Relaxed point defects in Y2Cu5Al3Be2 (P2/m)

Each is one defect in a periodic cell, named by the atoms that it adds and removes. Nearby atoms may have rearranged, and its site needn't be the most stable one. Unless it was free, the lattice is the bulk crystal's, which may come from another functional.

One Y vacancy (Al12Be8Cu20Y7), relaxed in r2SCAN:
47
Lattice="2.7513 -7.9909 4.4213 2.7513 7.9909 4.4213 -4.53 0 8.8948" pbc="T T T"
Al -1.097 0.008 2.2
Be 1.42 -0.009 2.282
Cu 0.244 2.015 2.768
Cu 0.276 -2.009 2.908
Al 0.267 -4.018 4.432
Y 2.751 -1.966 4.421
Al 0.234 0.031 4.435
Y 2.751 1.996 4.421
Al 0.248 3.966 4.439
Y 2.751 5.941 4.421
Cu 0.217 -2.006 5.963
Cu 0.185 2.005 6.001
Be 4.083 -0.009 6.56
Be 4.075 4.01 6.571
Be -0.875 -4.004 6.658
Cu 1.606 -3.974 6.678
Be -0.902 0.012 6.664
Al 1.615 0.024 6.654
Cu 1.616 3.977 6.657
Cu 3.026 -1.999 7.325
Cu -2.002 -1.996 7.351
Cu -2.075 2.003 7.374
Cu 3.107 2.005 7.37
Al 3.035 0.024 8.84
Y 0.486 -5.991 8.869
Y 0.486 -2.011 8.869
Al -2.062 0.024 8.898
Y 0.486 2.004 8.869
Y 0.486 5.989 8.869
Cu -2.054 -1.999 10.413
Cu 2.975 -1.996 10.386
Cu -2.134 2.005 10.368
Cu 3.048 2.003 10.364
Cu -0.633 -3.974 11.06
Be 1.848 -4.004 11.079
Al -0.642 0.024 11.083
Be 1.875 0.012 11.074
Cu -0.644 3.977 11.081
Be -3.103 4.01 11.166
Cu 0.788 2.005 11.736
Cu 0.756 -2.006 11.774
Al 0.705 -4.018 13.306
Al 0.738 0.031 13.303
Al 0.725 3.966 13.299
Cu 0.697 -2.009 14.829
Cu 0.729 2.015 14.969
Al 2.07 0.008 15.537

One Cu vacancy (Al12Be8Cu19Y8), relaxed in r2SCAN:
47
Lattice="2.7513 -7.9909 4.4213 2.7513 7.9909 4.4213 -4.53 0 8.8948" pbc="T T T"
Al -1.123 0.006 2.226
Cu 0.27 -2.019 2.9
Al 0.258 -4.006 4.446
Y 2.749 -2.001 4.418
Al 0.249 0.033 4.411
Y 2.694 2.01 4.374
Al 0.244 3.971 4.411
Y 2.748 5.981 4.423
Y 2.766 -5.975 4.521
Cu 0.198 -1.984 5.953
Cu 0.211 2.006 5.99
Be -0.893 0.013 6.649
Al 1.614 0.007 6.637
Be 4.123 0.005 6.631
Cu 1.614 3.99 6.646
Be -0.881 -4.008 6.662
Cu 1.609 -3.988 6.663
Cu -1.998 -2.005 7.345
Cu 3.018 -2.008 7.309
Cu -2.002 2.006 7.348
Cu 3.029 2.002 7.315
Y 0.523 -5.977 8.837
Y 0.487 -2.024 8.866
Al -2.034 -0.002 8.891
Al 3 -0.001 8.858
Y 0.486 2.005 8.866
Y 0.489 5.986 8.869
Cu -2.04 -2.028 10.414
Cu 2.971 -2.008 10.398
Cu -2.004 2.004 10.4
Cu 2.943 1.997 10.386
Al -0.647 -7.968 11.096
Be -3.15 -4.006 11.11
Cu -0.644 -4.006 11.097
Be 1.861 -3.999 11.069
Be -3.144 -0.047 11.096
Al -0.657 -0.006 11.094
Be 1.87 -0.002 11.084
Be -3.11 4.034 11.112
Cu -0.651 3.997 11.094
Cu 0.755 -2.004 11.766
Cu 0.746 1.999 11.758
Al 0.717 -3.993 13.31
Al 0.729 0.021 13.302
Al 0.722 3.974 13.301
Cu 0.718 -1.979 14.832
Cu 0.697 2.009 14.861

One Be vacancy (Al12Be7Cu20Y8), relaxed in r2SCAN:
47
Lattice="2.7513 -7.9909 4.4213 2.7513 7.9909 4.4213 -4.53 0 8.8948" pbc="T T T"
Be 1.376 -3.995 2.211
Be 1.376 0.024 2.211
Cu 0.275 -1.999 2.892
Cu 0.241 2.003 2.901
Y 2.749 -6.003 4.422
Al 0.246 -3.995 4.428
Y 2.749 -1.988 4.422
Al 0.242 -0.007 4.436
Cu 0.225 -2.007 5.979
Cu 0.213 2.008 5.964
Al 1.613 0.008 6.644
Be 4.127 -0.024 6.632
Cu 1.641 3.995 6.601
Be -0.889 -3.995 6.658
Cu 1.569 -3.995 6.703
Al -3.391 0.008 6.672
Be -0.889 0 6.658
Be -0.889 3.995 6.658
Cu -2.003 -2.007 7.337
Cu 2.992 -2.003 7.323
Cu 3.027 1.999 7.313
Cu -1.991 2.008 7.352
Al 2.976 -3.995 8.833
Y 0.476 -5.986 8.875
Al -2.025 -3.995 8.888
Y 0.476 -2.005 8.875
Al -2.021 -0.007 8.88
Al 2.993 0.007 8.858
Y 0.497 2.005 8.862
Al -2.004 3.995 8.904
Y 0.497 5.986 8.862
Cu -2.054 -1.999 10.425
Cu 2.964 -2.008 10.385
Cu -2.02 2.003 10.415
Cu 2.976 2.007 10.4
Cu -0.596 3.995 11.034
Cu -0.669 -3.995 11.137
Al -0.64 -0.008 11.094
Be 1.862 0 11.079
Al 4.364 -0.008 11.065
Cu 0.76 -2.008 11.774
Cu 0.748 2.007 11.759
Al 0.731 0.007 13.301
Y -1.777 1.988 13.315
Y -1.777 6.003 13.315
Cu 0.731 -2.003 14.836
Cu 0.697 1.999 14.846

One Al vacancy (Al11Be8Cu20Y8), relaxed in r2SCAN:
47
Lattice="2.7513 -7.9909 4.4213 2.7513 7.9909 4.4213 -4.53 0 8.8948" pbc="T T T"
Be 1.397 0 2.252
Cu 0.269 -1.988 2.896
Cu 0.269 1.988 2.896
Y 2.741 -5.954 4.436
Al 0.243 -3.995 4.434
Y 2.751 -1.995 4.423
Al 0.222 0 4.376
Y 2.751 1.995 4.423
Al 0.243 3.995 4.434
Y 2.741 5.954 4.436
Cu 0.213 -2 5.966
Cu 0.213 2 5.966
Cu 1.619 -4.01 6.645
Be 4.123 -3.987 6.632
Be -0.9 0 6.619
Al 1.619 0 6.645
Cu 1.619 4.01 6.645
Be 4.123 3.987 6.632
Be -0.886 -3.987 6.659
Al -3.397 0 6.671
Be 4.138 0 6.672
Be -0.886 3.987 6.659
Cu -2.008 -2.003 7.342
Cu 3.025 -2 7.324
Cu -2.008 2.003 7.342
Cu 3.025 2 7.324
Y 0.496 -5.954 8.854
Al -2.022 -3.995 8.882
Y 0.486 -1.995 8.867
Al -2.049 0 8.89
Al 3.016 0 8.914
Y 0.486 1.995 8.867
Al -2.022 3.995 8.882
Y 0.496 5.954 8.854
Cu -2.069 -1.998 10.417
Cu 2.969 -1.988 10.394
Cu -2.069 1.998 10.417
Cu 2.969 1.988 10.394
Be 1.84 0 11.038
Cu -0.646 -3.972 11.092
Al -0.646 0 11.092
Cu -0.646 3.972 11.092
Cu 0.776 -1.998 11.768
Cu 0.776 1.998 11.768
Al 0.756 0 13.295
Cu 0.716 -2.003 14.843
Cu 0.716 2.003 14.843
